Relaxed structures from a DFT study of interstitial H near the interface of SiO2 on Si0.75Ge0.25(001) strained to Si

They can include metastable forms and reference structures, such as a clean host or a free molecule. Learned potentials proposed many of the starting structures, and made any amorphous part.

A periodic cell (Ge20H7O69Si113, charge -1), relaxed in r2SCAN:
209
Lattice="10.8886 0 0 0 10.8886 0 0.5327 0.1803 30.2467" pbc="T T T"
O 8.319 2.727 0.24
O 2.799 8.218 0.155
Si 1.643 7.122 0.605
Si 3.924 9.329 0.65
Si 1.249 1.331 0.657
Si 4.383 4.119 0.652
Si 9.083 9.11 0.686
Si 7.243 1.588 0.773
Si 9.428 3.797 0.848
Si 7.41 7.387 0.763
Si 2.822 0.131 1.893
Si 2.802 5.427 1.854
Si 10.907 8.234 1.899
Si 8.32 5.546 1.964
Si 5.553 8.211 1.962
Si 5.679 2.787 2.061
Si 8.284 10.851 2.081
Si 10.919 2.618 2.178
Si 1.218 9.805 3.115
Si 4.208 1.417 3.325
Si 1.504 4.069 3.316
Si 4.256 6.718 3.26
Si 7.035 4.146 3.4
Si 9.698 6.833 3.372
Si 6.852 9.552 3.408
Si 9.586 1.294 3.514
H 2.198 8.836 3.947
Si 2.885 2.77 4.707
Ge 0.142 5.416 4.733
Ge 5.562 5.415 4.748
Si 8.297 8.191 4.699
Ge 5.506 0.029 4.777
Si 8.315 2.776 4.767
Ge 10.968 10.863 4.85
Si 3.188 7.901 4.921
Ge 1.534 1.398 6.146
Ge 6.952 6.842 6.147
Ge 6.938 1.419 6.167
Si 4.193 4.083 6.161
Si 9.673 4.067 6.169
Ge 1.531 6.783 6.175
Si 4.238 9.51 6.208
Si 9.606 9.469 6.182
Si 0.135 2.731 7.549
Si 5.551 2.754 7.541
Si 8.319 5.426 7.51
Si 11.001 8.156 7.522
Si 2.855 10.87 7.525
Si 8.298 10.882 7.532
Si 2.875 5.427 7.568
Si 5.584 8.19 7.566
Si 4.2 1.37 8.869
Si 9.646 1.367 8.899
Si 1.528 4.047 8.914
Si 6.964 4.079 8.887
Si 4.213 6.83 8.914
Si 9.663 6.784 8.879
Si 1.49 9.505 8.878
Si 6.962 9.523 8.919
Si 8.332 8.154 10.235
Si 2.899 2.714 10.278
Si 8.311 2.743 10.278
Ge 5.583 5.43 10.283
Ge 11.013 5.395 10.269
Si 2.862 8.195 10.274
Ge 5.543 10.899 10.266
Ge 11.002 10.852 10.281
Ge 1.54 1.356 11.68
Ge 6.903 1.415 11.698
Si 4.228 4.061 11.69
Si 9.66 4.059 11.699
Ge 1.523 6.789 11.673
Ge 6.986 6.826 11.694
Si 9.618 9.469 11.654
Si 4.173 9.565 11.68
Si 11.046 2.712 13.041
Si 10.95 8.1 13.012
Si 5.561 8.229 12.991
Si 8.235 10.819 12.979
Si 2.921 5.426 13.062
Si 8.34 5.423 13.093
Si 2.866 10.898 13.136
Si 5.542 2.777 13.158
Si 9.615 1.283 14.247
Si 1.431 9.423 14.32
Si 1.563 4.051 14.402
Si 4.274 6.881 14.368
Si 6.887 9.523 14.421
Si 6.983 4.128 14.501
Si 9.651 6.796 14.494
Si 4.189 1.417 14.558
Si 10.904 10.746 15.582
Si 8.381 2.645 15.698
Si 2.814 8.15 15.703
Ge 11.098 5.409 15.811
Ge 5.774 5.734 15.84
Si 8.277 8.216 15.799
Si 3.031 2.97 15.943
Ge 5.588 10.915 15.9
O 1.077 0.881 16.306
Si 10.081 3.618 16.976
Si 7.307 1.158 17.15
Si 4.212 4.599 17.08
Si 1.821 6.568 17.122
Si 3.965 9.61 17.09
Si 9.422 9.754 17.089
Si 0.813 2.008 17.438
O 2.322 2.622 17.448
Ge 6.94 7.181 17.495
O 3.032 5.599 17.659
O 8.376 10.901 17.657
H 3.036 10.531 17.804
H 9.654 3.982 18.34
O 5.022 3.975 18.353
O 1.111 7.209 18.444
O 10.001 8.969 18.416
O 6.814 2.009 18.458
Si 5.346 8.568 18.607
O 11.202 1.219 18.764
Si 6.328 3.41 19.106
O 7.553 4.48 19.155
O 9.594 6.421 19.198
Si 10.637 7.675 19.166
Si 8.009 6.037 19.376
O 5.939 9.863 19.456
O 4.761 7.544 19.764
Si 10.919 1.254 20.348
O 5.856 3.123 20.612
O 9.329 1.201 20.718
O 11.043 8.147 20.662
O 0.671 2.622 20.89
Si 5.635 10.428 20.947
O 4.642 0.81 21.008
O 7.742 6.344 20.967
O 0.697 10.794 20.97
O 3.26 2.999 21.223
Si 4.563 7.69 21.368
Si 4.714 2.365 21.458
O 1.588 4.99 21.619
Si 10.927 9.453 21.606
O 7.032 10.919 21.57
O 3.036 7.293 21.722
Si 8.589 0.273 21.835
Si 1.784 3.371 21.78
O 4.928 9.221 21.778
O 9.345 9.729 21.851
O 5.519 6.697 22.203
Si 7.016 6.133 22.406
Si 2.324 6.096 22.544
O 6.985 4.573 22.866
O 5.197 2.552 22.995
O 0.775 9.184 23.009
O 8.733 0.98 23.272
O 1.531 2.847 23.284
O 3.466 5.271 23.341
O 1.323 6.709 23.646
O 7.71 6.987 23.596
Si 6.196 3.523 23.829
H 1.974 3.262 24.032
Si 0.659 8.081 24.181
O 10.014 7.775 24.496
Si 8.081 1.224 24.723
O 7.197 2.579 24.671
O 5.334 4.39 24.891
Si 3.912 5.146 24.881
Si 8.576 7.243 24.94
O 7.175 10.819 25.139
O 2.738 4.233 25.535
O 1.375 8.627 25.501
O 4.035 6.603 25.552
O 9.313 1.458 25.739
O 8.717 5.839 25.748
O 7.945 8.391 25.902
O 5.429 8.848 25.96
H 2.828 10.613 26.083
Si 6.872 9.582 26.157
O 0.746 2.72 26.36
Si 4.532 7.679 26.661
Si 2.138 9.456 26.662
Si 2.021 3.592 26.837
Si 10.148 2.265 26.858
O 9.346 3.636 27.199
Si 8.959 5.214 27.226
O 3.237 8.42 27.294
O 3.103 2.638 27.555
O 6.921 10.22 27.647
O 5.277 4.158 27.656
O 1.608 4.806 27.805
O 5.383 6.839 27.761
O 1.067 9.98 27.754
O 10.171 6.054 27.926
O 5.335 1.453 27.992
O 10.348 1.226 28.086
O 7.586 5.377 28.05
Si 4.542 2.834 28.264
Si 6.005 5.452 28.339
Si 6.147 0.252 28.738
Si 0.568 5.553 28.794
Si 11 10.793 28.782
O 9.867 9.784 29.357
O 1.386 6.751 29.503
H 7.642 7.313 29.581
O 5.124 10.186 29.55
O 7.215 0.974 29.698
O 4.37 3.143 29.844
O 10.902 4.476 29.849
H 2.207 2.471 29.878
O 5.75 5.365 29.939
O 0.945 0.354 30.082

A periodic cell (Ge20H7O69Si113, net moment 1 μB), relaxed in r2SCAN:
209
Lattice="10.8886 0 0 0 10.8886 0 0.5327 0.1803 30.2467" pbc="T T T"
O 2.831 8.179 0.142
O 8.336 2.698 0.246
Si 4.429 4.037 0.582
Si 1.675 7.082 0.584
Si 3.952 9.304 0.611
Si 1.333 1.306 0.731
Si 7.551 7.383 0.692
Si 9.216 9.112 0.739
Si 7.256 1.55 0.752
Si 9.455 3.766 0.831
Si 2.802 5.302 1.731
Si 5.655 8.167 1.839
Si 2.856 0.031 1.982
Si 8.345 5.525 1.954
Si 0.14 8.196 1.986
Si 5.704 2.758 2.056
Si 8.294 10.829 2.085
Si 0.042 2.59 2.188
Si 4.472 6.461 2.915
Si 4.232 1.405 3.331
Si 1.506 4.062 3.311
Si 7.027 4.142 3.387
Si 9.71 6.809 3.374
Si 6.845 9.516 3.389
Si 1.435 9.617 3.36
Si 9.583 1.283 3.526
H 3.551 7.504 3.894
Si 2.877 2.759 4.709
Ge 5.561 5.415 4.73
Si 8.3 8.189 4.707
Si 8.316 2.763 4.785
Ge 0.152 5.42 4.756
Ge 5.517 10.903 4.782
Si 2.675 8.404 4.905
Ge 0.09 10.856 4.858
Ge 6.922 6.861 6.135
Ge 1.507 1.419 6.161
Ge 6.922 1.421 6.176
Si 4.175 4.095 6.151
Si 9.659 4.08 6.182
Ge 1.472 6.84 6.2
Si 9.592 9.489 6.201
Si 4.16 9.594 6.232
Si 5.533 2.775 7.549
Si 8.285 5.452 7.518
Si 5.535 8.211 7.545
Si 2.829 0.053 7.59
Si 11.006 2.752 7.568
Si 2.866 5.464 7.553
Si 10.956 8.17 7.578
Si 8.28 10.904 7.555
Si 4.17 1.438 8.913
Si 9.629 1.388 8.924
Si 1.503 4.094 8.908
Si 6.937 4.1 8.899
Si 4.195 6.849 8.925
Si 9.607 6.809 8.913
Si 1.462 9.536 8.904
Si 6.902 9.557 8.91
Si 8.266 8.185 10.25
Si 2.867 2.784 10.307
Si 8.287 2.764 10.297
Ge 10.984 5.425 10.282
Ge 5.564 5.454 10.301
Si 2.837 8.22 10.288
Ge 5.507 10.935 10.282
Ge 10.981 10.881 10.312
Ge 1.519 1.393 11.695
Ge 6.878 1.437 11.713
Si 4.208 4.101 11.723
Si 9.642 4.08 11.715
Ge 1.498 6.812 11.685
Ge 6.954 6.848 11.72
Si 9.581 9.494 11.663
Si 4.151 9.588 11.695
Si 10.923 8.122 13.02
Si 5.537 8.256 13.015
Si 8.208 10.846 13.001
Si 11.023 2.737 13.064
Si 8.322 5.447 13.11
Si 2.896 5.461 13.09
Si 2.845 10.924 13.148
Si 5.525 2.801 13.177
Si 9.591 1.307 14.266
Si 1.405 9.449 14.326
Si 1.541 4.075 14.422
Si 4.251 6.912 14.393
Si 6.866 9.546 14.442
Si 6.966 4.151 14.518
Si 9.636 6.816 14.511
Si 4.172 1.436 14.574
Si 10.884 10.769 15.597
Si 8.362 2.669 15.72
Si 2.789 8.183 15.718
Ge 11.077 5.427 15.833
Si 8.263 8.238 15.813
Ge 5.756 5.757 15.852
Ge 5.565 10.934 15.919
Si 3.013 2.99 15.956
O 1.065 0.911 16.297
Si 10.066 3.632 17
Si 4.196 4.618 17.093
Si 1.804 6.592 17.132
Si 3.943 9.631 17.113
Si 9.409 9.773 17.11
Si 7.286 1.175 17.165
Si 0.801 2.019 17.451
O 2.308 2.639 17.458
Ge 6.93 7.194 17.503
O 3.017 5.623 17.66
O 8.357 10.919 17.665
H 3.019 10.556 17.827
O 5.003 3.992 18.361
H 9.642 3.994 18.364
O 1.098 7.235 18.449
O 9.984 8.985 18.433
O 6.788 2.022 18.468
Si 5.333 8.575 18.617
O 11.193 1.207 18.762
Si 6.306 3.422 19.119
O 7.534 4.49 19.152
O 9.584 6.43 19.186
Si 10.623 7.687 19.178
Si 8.002 6.042 19.379
O 5.935 9.863 19.463
O 4.755 7.538 19.761
Si 10.915 1.241 20.351
O 5.834 3.132 20.621
O 9.327 1.181 20.718
O 11.033 8.143 20.674
O 0.665 2.613 20.882
O 4.651 0.798 21.024
O 7.746 6.347 20.967
Si 5.639 10.414 20.963
O 0.703 10.785 20.971
O 3.25 2.97 21.256
Si 4.562 7.672 21.37
Si 4.712 2.353 21.478
O 1.585 4.977 21.607
Si 10.939 9.449 21.622
O 7.04 10.893 21.583
O 3.036 7.275 21.72
Si 8.595 0.262 21.848
Si 1.77 3.358 21.787
O 4.934 9.2 21.784
O 9.361 9.725 21.887
O 5.515 6.665 22.192
Si 7.017 6.114 22.402
Si 2.325 6.075 22.537
O 7.009 4.552 22.855
O 5.218 2.534 23.008
O 0.809 9.173 23.013
O 8.734 0.988 23.276
O 1.486 2.85 23.292
O 3.463 5.239 23.329
O 1.332 6.686 23.648
O 7.695 6.973 23.597
Si 6.221 3.511 23.829
H 1.954 3.246 24.035
Si 0.669 8.06 24.173
O 10.016 7.76 24.453
Si 8.099 1.218 24.735
O 7.213 2.574 24.693
O 5.358 4.397 24.875
Si 3.927 5.133 24.863
Si 8.591 7.22 24.921
O 7.206 10.806 25.162
O 2.772 4.215 25.545
O 4.04 6.597 25.523
O 1.361 8.59 25.515
O 9.341 1.44 25.744
O 8.75 5.812 25.721
O 7.974 8.359 25.902
O 5.457 8.83 25.939
H 2.85 10.579 26.011
Si 6.904 9.55 26.152
O 0.775 2.71 26.372
Si 4.551 7.664 26.631
Si 2.164 9.44 26.631
Si 2.055 3.574 26.843
Si 10.175 2.249 26.858
O 9.366 3.614 27.201
Si 8.981 5.192 27.199
O 3.265 8.413 27.274
O 3.128 2.606 27.565
O 5.302 4.13 27.596
O 5.396 6.815 27.732
O 1.125 9.998 27.74
O 6.954 10.145 27.666
O 1.652 4.787 27.824
O 5.402 1.405 27.86
O 10.193 6.028 27.908
O 7.606 5.364 28.022
O 10.376 1.218 28.097
Si 4.61 2.777 28.185
Si 6.022 5.424 28.288
Si 6.162 0.228 28.692
Si 0.586 5.536 28.779
Si 11.084 10.811 28.78
O 9.993 9.793 29.421
O 1.362 6.758 29.504
H 7.825 7.307 29.503
O 5.087 10.224 29.52
O 7.206 0.961 29.679
O 4.545 3.006 29.784
O 10.924 4.458 29.842
O 5.763 5.323 29.889
O 1.068 0.402 30.046
H 2.416 2.502 30.075

A periodic cell (Ge20H7O69Si113, charge -1), relaxed in r2SCAN:
209
Lattice="10.8886 0 0 0 10.8886 0 0.5327 0.1803 30.2467" pbc="T T T"
O 2.805 8.19 0.134
O 8.322 2.692 0.255
Si 4.451 4.121 0.643
Si 1.654 7.093 0.601
Si 3.935 9.302 0.619
Si 7.557 7.425 0.687
Si 1.356 1.336 0.753
Si 7.241 1.546 0.776
Si 9.43 3.774 0.841
Si 9.228 9.133 0.75
Si 2.757 5.33 1.744
Si 5.634 8.158 1.836
Si 2.851 0.027 1.998
Si 8.306 5.535 1.951
Si 0.133 8.207 2.004
Si 5.693 2.759 2.064
Si 8.289 10.829 2.105
Si 10.917 2.596 2.194
Si 4.767 6.137 2.613
Si 4.24 1.398 3.335
Si 1.493 4.074 3.31
Si 7.02 4.132 3.395
Si 9.698 6.798 3.372
Si 6.827 9.501 3.388
Si 1.465 9.585 3.382
Si 9.601 1.261 3.539
H 3.663 7.468 3.985
Si 2.876 2.763 4.703
Ge 5.545 5.413 4.726
Si 8.287 8.177 4.709
Si 8.331 2.744 4.788
Ge 0.142 5.417 4.767
Si 2.768 8.318 4.846
Ge 5.511 10.893 4.795
Ge 0.112 10.829 4.864
Ge 6.906 6.85 6.138
Ge 1.507 1.42 6.158
Ge 6.926 1.413 6.177
Si 4.173 4.093 6.156
Si 9.654 4.072 6.189
Ge 1.484 6.844 6.189
Si 9.586 9.479 6.198
Si 4.149 9.581 6.236
Si 5.529 2.768 7.544
Si 8.277 5.447 7.516
Si 5.531 8.209 7.548
Si 2.826 0.049 7.588
Si 11.005 2.749 7.571
Si 2.859 5.458 7.552
Si 10.959 8.163 7.568
Si 8.276 10.895 7.556
Si 4.173 1.428 8.908
Si 9.627 1.382 8.922
Si 1.506 4.085 8.909
Si 6.933 4.092 8.896
Si 4.19 6.843 8.921
Si 9.609 6.8 8.905
Si 1.458 9.532 8.901
Si 6.904 9.546 8.912
Si 8.269 8.174 10.247
Si 2.872 2.775 10.304
Si 8.284 2.759 10.295
Ge 5.558 5.446 10.297
Ge 10.983 5.417 10.279
Si 2.833 8.215 10.285
Ge 5.507 10.925 10.281
Ge 10.978 10.875 10.311
Ge 1.519 1.388 11.693
Ge 6.875 1.431 11.712
Si 4.207 4.095 11.724
Si 9.639 4.075 11.714
Ge 1.495 6.805 11.682
Ge 6.952 6.84 11.716
Si 9.578 9.487 11.662
Si 4.148 9.582 11.695
Si 10.92 8.116 13.019
Si 5.534 8.249 13.012
Si 8.206 10.84 13
Si 11.021 2.732 13.061
Si 8.318 5.441 13.11
Si 2.893 5.455 13.09
Si 2.842 10.919 13.147
Si 5.523 2.797 13.179
Si 9.589 1.302 14.265
Si 1.401 9.444 14.326
Si 1.537 4.071 14.421
Si 4.247 6.906 14.391
Si 6.861 9.541 14.44
Si 6.963 4.145 14.518
Si 9.631 6.811 14.51
Si 4.169 1.433 14.573
Si 10.88 10.764 15.597
Si 8.359 2.663 15.719
Si 2.785 8.177 15.718
Ge 11.072 5.423 15.833
Si 8.257 8.233 15.813
Ge 5.752 5.752 15.851
Ge 5.562 10.93 15.92
Si 3.01 2.987 15.954
O 1.061 0.899 16.307
Si 10.062 3.628 16.999
Si 4.192 4.615 17.092
Si 1.8 6.587 17.131
Si 3.939 9.627 17.112
Si 9.403 9.768 17.107
Si 7.283 1.171 17.165
Si 0.798 2.017 17.45
O 2.305 2.636 17.459
Ge 6.923 7.191 17.504
O 3.012 5.618 17.665
O 8.353 10.915 17.669
H 3.018 10.549 17.834
O 4.998 3.99 18.364
H 9.64 3.984 18.367
O 9.979 8.98 18.433
O 6.786 2.02 18.47
O 1.095 7.23 18.452
Si 5.326 8.57 18.617
O 11.194 1.215 18.768
Si 6.3 3.419 19.12
O 7.527 4.488 19.163
O 9.579 6.425 19.187
Si 10.618 7.683 19.176
Si 7.995 6.043 19.379
O 5.925 9.857 19.47
O 4.743 7.535 19.763
Si 10.912 1.237 20.354
O 5.824 3.124 20.621
O 9.322 1.173 20.714
O 11.024 8.138 20.674
O 0.658 2.604 20.905
O 4.649 0.791 21.042
O 7.741 6.358 20.967
Si 5.635 10.405 20.971
O 0.699 10.779 20.967
O 3.244 2.959 21.271
Si 4.553 7.663 21.372
Si 4.71 2.349 21.488
O 1.577 4.969 21.615
Si 10.938 9.445 21.623
O 7.039 10.879 21.587
O 3.027 7.267 21.725
Si 1.765 3.352 21.805
O 4.928 9.19 21.79
Si 8.592 0.26 21.852
O 9.362 9.725 21.896
O 5.505 6.652 22.188
Si 7.013 6.118 22.402
Si 2.315 6.069 22.546
O 7.018 4.553 22.845
O 5.224 2.538 23.014
O 0.818 9.17 23.007
O 8.73 1.001 23.269
O 1.484 2.849 23.311
O 3.45 5.228 23.335
O 1.319 6.684 23.65
O 7.679 6.984 23.597
Si 6.228 3.522 23.83
H 1.942 3.248 24.059
Si 0.66 8.063 24.174
O 10 7.777 24.427
Si 8.11 1.233 24.737
O 7.223 2.589 24.693
O 5.367 4.421 24.861
Si 3.928 5.142 24.87
Si 8.581 7.236 24.919
O 7.216 10.824 25.163
O 4.035 6.622 25.494
O 1.342 8.59 25.517
O 2.787 4.223 25.567
O 9.364 1.459 25.725
O 8.755 5.829 25.711
O 7.97 8.378 25.898
O 5.454 8.853 25.907
H 2.836 10.581 25.969
Si 6.898 9.569 26.154
O 0.79 2.725 26.377
Si 4.553 7.686 26.607
Si 2.158 9.454 26.619
Si 10.187 2.267 26.855
Si 2.066 3.589 26.872
O 9.368 3.629 27.178
Si 8.98 5.206 27.195
O 3.268 8.432 27.251
O 3.131 2.628 27.605
O 5.296 4.15 27.57
O 5.41 6.835 27.687
O 1.127 10.027 27.72
O 6.931 10.16 27.664
O 1.641 4.809 27.832
O 5.401 1.428 27.883
O 10.189 6.042 27.901
O 7.601 5.373 28.001
O 10.373 1.234 28.088
Si 4.622 2.811 28.221
Si 6.014 5.441 28.272
Si 6.145 0.237 28.712
Si 0.571 5.549 28.795
Si 11.106 10.844 28.782
O 10.029 9.829 29.436
O 1.336 6.777 29.511
H 7.861 7.338 29.492
O 5.063 10.226 29.517
O 7.204 0.941 29.699
O 4.596 3.069 29.804
O 10.894 4.46 29.837
O 5.747 5.373 29.859
O 1.123 0.462 30.004
H 2.484 2.546 30.143

A periodic cell (Ge20H7O69Si113, charge -1), relaxed in r2SCAN:
209
Lattice="10.8886 0 0 0 10.8886 0 0.5327 0.1803 30.2467" pbc="T T T"
O 8.337 2.713 0.238
Si 1.704 7.137 0.549
Si 4.431 4.104 0.642
Si 3.911 9.276 0.598
Si 1.317 1.31 0.746
Si 7.263 1.569 0.765
Si 9.45 3.779 0.841
Si 7.524 7.383 0.759
Si 9.199 9.116 0.764
Si 2.814 5.41 1.791
Si 5.618 8.203 1.867
Si 2.843 0.018 1.968
Si 8.35 5.524 1.981
Si 0.159 8.22 1.968
Si 5.714 2.775 2.068
Si 8.309 10.857 2.096
Si 0.046 2.614 2.195
H 3.078 8.084 2.293
Si 4.055 6.957 3.116
Si 4.225 1.403 3.314
Si 1.52 4.085 3.302
Si 7.001 4.18 3.42
Si 9.736 6.824 3.368
Si 6.856 9.542 3.378
Si 1.511 9.55 3.366
Si 9.608 1.29 3.537
Si 2.895 2.773 4.702
Ge 5.463 5.519 4.651
Si 2.867 8.196 4.741
Si 8.302 8.187 4.699
Si 8.31 2.776 4.782
Ge 0.167 5.427 4.761
Ge 0.129 10.828 4.832
Ge 5.516 10.902 4.778
Ge 1.525 1.409 6.138
Si 4.225 4.105 6.131
Ge 6.927 6.821 6.108
Ge 6.931 1.414 6.169
Si 9.674 4.075 6.174
Ge 1.538 6.838 6.175
Si 4.171 9.52 6.18
Si 9.61 9.486 6.182
Si 5.545 2.767 7.538
Si 2.888 5.436 7.542
Si 8.303 5.447 7.505
Si 5.57 8.193 7.525
Si 10.99 8.163 7.541
Si 2.85 10.902 7.54
Si 8.296 10.893 7.54
Si 0.137 2.736 7.551
Si 4.192 1.4 8.877
Si 9.645 1.377 8.907
Si 1.524 4.072 8.895
Si 6.957 4.089 8.885
Si 4.216 6.836 8.903
Si 9.643 6.797 8.885
Si 1.482 9.524 8.882
Si 6.927 9.539 8.895
Si 8.299 8.169 10.228
Si 2.888 2.748 10.279
Si 8.305 2.753 10.283
Ge 5.581 5.442 10.284
Ge 11.008 5.41 10.265
Si 2.857 8.206 10.267
Ge 5.527 10.913 10.266
Ge 11 10.867 10.292
Si 9.603 9.48 11.647
Ge 1.538 1.375 11.681
Ge 6.896 1.421 11.696
Si 4.226 4.078 11.696
Si 9.661 4.069 11.699
Ge 1.518 6.798 11.668
Ge 6.977 6.835 11.698
Si 4.168 9.572 11.681
Si 11.042 2.723 13.047
Si 10.943 8.109 13.007
Si 5.557 8.241 12.998
Si 8.228 10.831 12.986
Si 2.915 5.441 13.069
Si 8.339 5.435 13.094
Si 2.862 10.908 13.135
Si 5.541 2.787 13.16
Si 9.61 1.294 14.253
Si 1.422 9.436 14.317
Si 1.558 4.062 14.407
Si 4.269 6.894 14.374
Si 6.882 9.533 14.427
Si 6.981 4.138 14.502
Si 9.65 6.804 14.497
Si 4.187 1.425 14.56
Si 10.899 10.755 15.587
Si 8.376 2.655 15.704
Si 2.807 8.165 15.705
Ge 11.094 5.416 15.817
Ge 5.772 5.744 15.841
Si 8.273 8.222 15.803
Si 3.027 2.978 15.943
Ge 5.583 10.923 15.906
O 1.075 0.887 16.31
Si 10.078 3.623 16.982
Si 4.211 4.606 17.08
Si 1.818 6.577 17.121
Si 3.961 9.618 17.097
Si 9.419 9.758 17.094
Si 7.302 1.165 17.153
Si 0.812 2.013 17.445
O 2.32 2.63 17.448
Ge 6.939 7.184 17.499
O 3.031 5.609 17.654
O 8.373 10.909 17.657
H 3.036 10.54 17.814
H 9.651 3.988 18.346
O 5.017 3.981 18.351
O 1.109 7.217 18.441
O 9.997 8.972 18.419
O 6.806 2.013 18.46
Si 5.342 8.568 18.61
O 11.207 1.224 18.772
Si 6.32 3.413 19.11
O 7.547 4.482 19.155
O 9.592 6.422 19.19
Si 10.634 7.677 19.166
Si 8.009 6.037 19.38
O 5.942 9.857 19.461
O 4.752 7.54 19.759
Si 10.921 1.246 20.357
O 5.843 3.123 20.612
O 9.33 1.187 20.717
O 11.045 8.14 20.661
O 0.669 2.612 20.909
O 4.648 0.798 21.014
O 7.75 6.341 20.97
Si 5.64 10.416 20.956
O 0.7 10.784 20.971
O 3.257 2.978 21.248
Si 4.561 7.675 21.367
Si 4.717 2.353 21.469
O 1.589 4.976 21.638
Si 10.933 9.444 21.611
O 7.037 10.906 21.58
O 3.037 7.275 21.725
Si 8.595 0.261 21.841
Si 1.782 3.357 21.804
O 4.932 9.204 21.78
O 9.35 9.717 21.854
O 5.517 6.672 22.186
Si 7.016 6.119 22.406
Si 2.333 6.081 22.56
O 6.997 4.558 22.859
O 5.219 2.531 23
O 0.786 9.17 23.009
O 8.752 0.971 23.274
O 1.523 2.836 23.307
O 3.476 5.25 23.35
O 7.689 6.981 23.599
O 1.344 6.701 23.667
Si 6.218 3.507 23.83
H 1.969 3.246 24.057
Si 0.657 8.069 24.184
O 10.008 7.746 24.458
Si 8.108 1.214 24.73
O 7.225 2.57 24.671
O 5.352 4.371 24.889
Si 3.931 5.127 24.89
Si 8.576 7.226 24.934
O 7.205 10.808 25.146
O 4.063 6.588 25.547
O 1.335 8.627 25.517
O 2.761 4.215 25.553
O 9.346 1.445 25.739
O 8.72 5.817 25.731
O 7.967 8.377 25.906
O 5.452 8.842 25.94
H 2.827 10.604 26.032
Si 6.894 9.57 26.161
O 0.767 2.714 26.39
Si 4.551 7.679 26.647
Si 2.144 9.459 26.646
Si 10.165 2.251 26.872
Si 2.044 3.586 26.864
O 9.347 3.617 27.195
Si 8.966 5.197 27.212
O 3.248 8.42 27.251
O 3.122 2.631 27.588
O 5.273 4.183 27.637
O 6.934 10.197 27.655
O 1.635 4.808 27.822
O 5.405 6.856 27.757
O 1.106 10.006 27.756
O 5.401 1.47 27.929
O 10.183 6.036 27.898
O 7.597 5.372 28.038
O 10.352 1.213 28.101
Si 4.588 2.831 28.243
Si 6.017 5.463 28.33
Si 6.149 0.254 28.723
Si 0.573 5.557 28.789
Si 11.056 10.808 28.804
O 9.967 9.782 29.429
O 1.342 6.778 29.497
O 5.075 10.242 29.518
H 7.791 7.311 29.568
O 7.22 0.959 29.699
O 4.48 3.103 29.832
O 10.906 4.469 29.837
O 5.777 5.37 29.931
O 1.025 0.41 30.069
H 2.387 2.486 30.059
O 3.349 8.385 30.179
